Relaxed structures: Fm-3m Ca(111) on P6/mmm AlB2(0001)

4 cells of Ca(111) on 7 of AlB2(0001), with [1-10] along [5-4-10]; the film is strained by +0.6% and +0.6% in the plane and −0.1% along its normal. The learned potential PET-MAD placed the film on the substrate, for up to three pairs of terminations. DFT then relaxed up to 6 Å on each side of the interface, with the rest of the substrate held and the rest of the film rigid, and the same atoms of each slab alone.

The interface (Al28B56Ca16), relaxed in r2SCAN+rVV10:
100
Lattice="-1.4942 7.7639 0 -5.9766 -5.1759 0 0 0 38.4" pbc="T T F"
Al -5.972 -5.167 7.556
Al -4.478 -2.579 7.556
Al -5.972 0.009 7.556
Al -2.984 0.009 7.556
Al -4.478 2.597 7.556
Al -1.49 2.597 7.556
Al -2.984 5.185 7.556
B -5.972 -3.447 9.339
B -5.97 -1.722 9.338
B -2.982 -1.722 9.338
B -4.477 -0.859 9.339
B -1.489 -0.859 9.339
B -4.476 0.866 9.338
B -1.487 0.866 9.338
B -5.972 1.729 9.339
B -2.983 1.729 9.339
B -5.97 3.454 9.338
B -2.982 3.454 9.338
B -4.477 4.317 9.339
B -1.489 4.317 9.339
B -1.487 6.042 9.338
Al -4.484 -2.584 10.927
Al -5.978 0.004 10.927
Al -2.99 0.004 10.927
Al -0.001 0.004 10.927
Al -4.484 2.592 10.927
Al -1.496 2.592 10.927
Al -2.99 5.18 10.927
B -5.977 -3.451 12.553
B -5.977 -1.725 12.553
B -2.988 -1.725 12.553
B -4.482 -0.863 12.553
B -1.494 -0.863 12.553
B -4.482 0.863 12.553
B -1.494 0.863 12.553
B -5.977 1.725 12.553
B -2.988 1.725 12.553
B -5.977 3.451 12.553
B -2.988 3.451 12.553
B -4.482 4.313 12.553
B -1.494 4.313 12.553
B -1.494 6.039 12.553
Al -4.482 -2.588 14.185
Al -5.977 0 14.185
Al -2.988 0 14.185
Al 0 0 14.185
Al -4.482 2.588 14.185
Al -1.494 2.588 14.185
Al -2.988 5.176 14.185
B -5.975 -3.452 15.781
B -5.978 -1.729 15.779
B -2.989 -1.727 15.809
B -4.481 -0.863 15.799
B -1.492 -0.863 15.796
B -4.484 0.86 15.784
B -1.495 0.861 15.786
B -5.975 1.726 15.779
B -2.988 1.727 15.781
B -5.977 3.448 15.782
B -2.987 3.447 15.783
B -4.48 4.313 15.801
B -1.491 4.314 15.781
B -1.495 6.036 15.782
Al -4.457 -2.58 17.547
Al -5.965 -0.008 17.505
Al -2.993 -0.026 17.547
Al -0.011 -0.007 17.502
Al -4.482 2.596 17.504
Al -1.492 2.587 17.488
Al -3.007 5.191 17.546
B -5.984 -3.451 18.95
B -5.984 -1.729 18.927
B -1.485 0.866 18.927
B -5.979 1.727 18.853
B -2.981 3.436 18.93
B -1.488 4.31 18.941
B -1.473 -0.862 19.042
B -4.493 -0.843 19.05
B -4.48 0.874 18.994
B -2.988 1.736 18.952
B -5.988 3.438 18.998
B -4.493 4.298 19.044
B -1.478 6.027 18.995
B -2.986 -1.73 19.117
Ca -4.978 -2.43 21.173
Ca -2.595 0.354 21.17
Ca -2.861 4.655 21.171
Ca -5.954 1.715 21.298
Ca -1.499 2.55 24.43
Ca -4.521 -0.082 24.51
Ca -5.178 3.836 24.515
Ca -2.262 6.487 24.508
Ca -5.997 -4.394 27.627
Ca -3.008 -1.806 27.627
Ca -6.744 -0.512 27.627
Ca -3.755 2.076 27.627
Ca -5.25 -2.232 30.761
Ca -2.262 0.356 30.761
Ca -5.998 1.65 30.761
Ca -3.009 4.238 30.761

The strained slab of Fm-3m Ca(111) alone (Ca16), relaxed in r2SCAN+rVV10:
16
Lattice="-1.4942 7.7639 0 -5.9766 -5.1759 0 0 0 23.04" pbc="T T F"
Ca -5.228 -2.168 6.804
Ca -2.24 0.418 6.807
Ca -5.972 1.714 6.802
Ca -2.984 4.302 6.804
Ca -4.478 -0.006 9.916
Ca -1.488 2.581 9.92
Ca -5.221 3.877 9.917
Ca -2.232 6.465 9.918
Ca -5.966 -4.321 13.104
Ca -2.978 -1.734 13.104
Ca -6.713 -0.44 13.104
Ca -3.725 2.148 13.104
Ca -5.22 -2.159 16.238
Ca -2.231 0.429 16.238
Ca -5.967 1.723 16.238
Ca -2.979 4.311 16.238

The interface (Al28B56Ca16), relaxed in r2SCAN+rVV10:
100
Lattice="-1.4942 7.7639 0 -5.9766 -5.1759 0 0 0 38.4" pbc="T T F"
B -5.964 -3.439 7.37
B -5.963 -1.714 7.371
B -2.975 -1.714 7.371
B -4.47 -0.851 7.37
B -1.481 -0.851 7.37
B -4.469 0.874 7.371
B -1.481 0.874 7.371
B -5.964 1.737 7.37
B -2.975 1.737 7.37
B -5.963 3.462 7.371
B -2.975 3.462 7.371
B -4.47 4.325 7.37
B -1.481 4.325 7.37
B -1.481 6.05 7.371
Al -5.965 -5.166 8.876
Al -4.471 -2.578 8.876
Al -5.965 0.01 8.876
Al -2.976 0.01 8.876
Al -4.471 2.598 8.876
Al -1.482 2.598 8.876
Al -2.977 5.186 8.876
B -5.968 -3.45 10.621
B -5.968 -1.725 10.62
B -2.98 -1.725 10.62
B -4.474 -0.862 10.621
B -1.486 -0.862 10.621
B -4.474 0.863 10.62
B -1.485 0.863 10.62
B -5.968 1.726 10.621
B -2.98 1.726 10.621
B -5.968 3.451 10.62
B -2.98 3.451 10.62
B -4.474 4.314 10.621
B -1.486 4.314 10.621
B -1.485 6.039 10.62
Al -4.482 -2.588 12.22
Al -5.977 0 12.22
Al -2.988 0 12.22
Al 0 0 12.22
Al -4.482 2.588 12.22
Al -1.494 2.588 12.22
Al -2.988 5.176 12.22
B -5.977 -3.451 13.852
B -5.977 -1.725 13.852
B -2.988 -1.725 13.852
B -4.482 -0.863 13.852
B -1.494 -0.863 13.852
B -4.482 0.863 13.852
B -1.494 0.863 13.852
B -5.977 1.725 13.852
B -2.988 1.725 13.852
B -5.977 3.451 13.852
B -2.988 3.451 13.852
B -4.482 4.313 13.852
B -1.494 4.313 13.852
B -1.494 6.039 13.852
Al -4.484 -2.592 15.493
Al -5.988 0.002 15.507
Al -2.993 0.003 15.513
Al -4.487 2.585 15.524
Al -1.507 2.578 15.509
Al -2.995 5.173 15.519
Al -1.501 7.755 15.52
B -5.98 -3.463 17.1
B -5.984 -1.731 17.087
B -2.99 -1.724 17.107
B -4.487 -0.859 17.09
B -1.502 -0.864 17.139
B -4.491 0.864 17.131
B -1.502 0.854 17.124
B -5.981 1.721 17.132
B -2.996 1.722 17.131
B -5.974 3.444 17.113
B -2.994 3.446 17.135
B -4.48 4.311 17.112
B -1.506 4.308 17.116
B -1.505 6.038 17.125
Al -4.473 -2.53 18.701
Al -6.055 -0.073 18.802
Al -1.419 2.481 18.815
Al -3.069 0.045 18.864
Al -7.301 2.594 18.917
Al -2.995 5.264 18.895
Al -4.396 2.718 18.962
Ca -4.525 -3.244 21.546
Ca -1.487 -0.536 21.533
Ca -5.076 0.8 21.533
Ca -2.266 3.474 21.543
Ca -3.737 -1.044 24.726
Ca -0.784 1.58 24.731
Ca -4.483 2.871 24.747
Ca -1.474 5.479 24.734
Ca -5.998 -1.487 27.87
Ca -3.01 1.101 27.87
Ca -6.745 2.395 27.87
Ca -3.757 4.983 27.87
Ca -4.505 -3.207 31.004
Ca -1.517 -0.619 31.004
Ca -5.252 0.675 31.004
Ca -2.264 3.263 31.004
